Relaxed crystal structures

Cr3GaH (Pm-3m), relaxed in PBEsol:
{"group": "Pm-3m", "cell": {"a": 3.694}, "sites": [["Cr", "3c", 0, 0.5, 0.5], ["Ga", "1a", 0, 0, 0], ["H", "1b", 0.5, 0.5, 0.5]]}

Co3NiH (Pm-3m), relaxed in PBEsol:
{"group": "Pm-3m", "cell": {"a": 3.518}, "sites": [["Co", "3c", 0, 0.5, 0.5], ["Ni", "1a", 0, 0, 0], ["H", "1b", 0.5, 0.5, 0.5]]}

CoNi3H (Pm-3m), relaxed in PBEsol:
{"group": "Pm-3m", "cell": {"a": 3.529}, "sites": [["Ni", "3c", 0, 0.5, 0.5], ["Co", "1a", 0, 0, 0], ["H", "1b", 0.5, 0.5, 0.5]]}
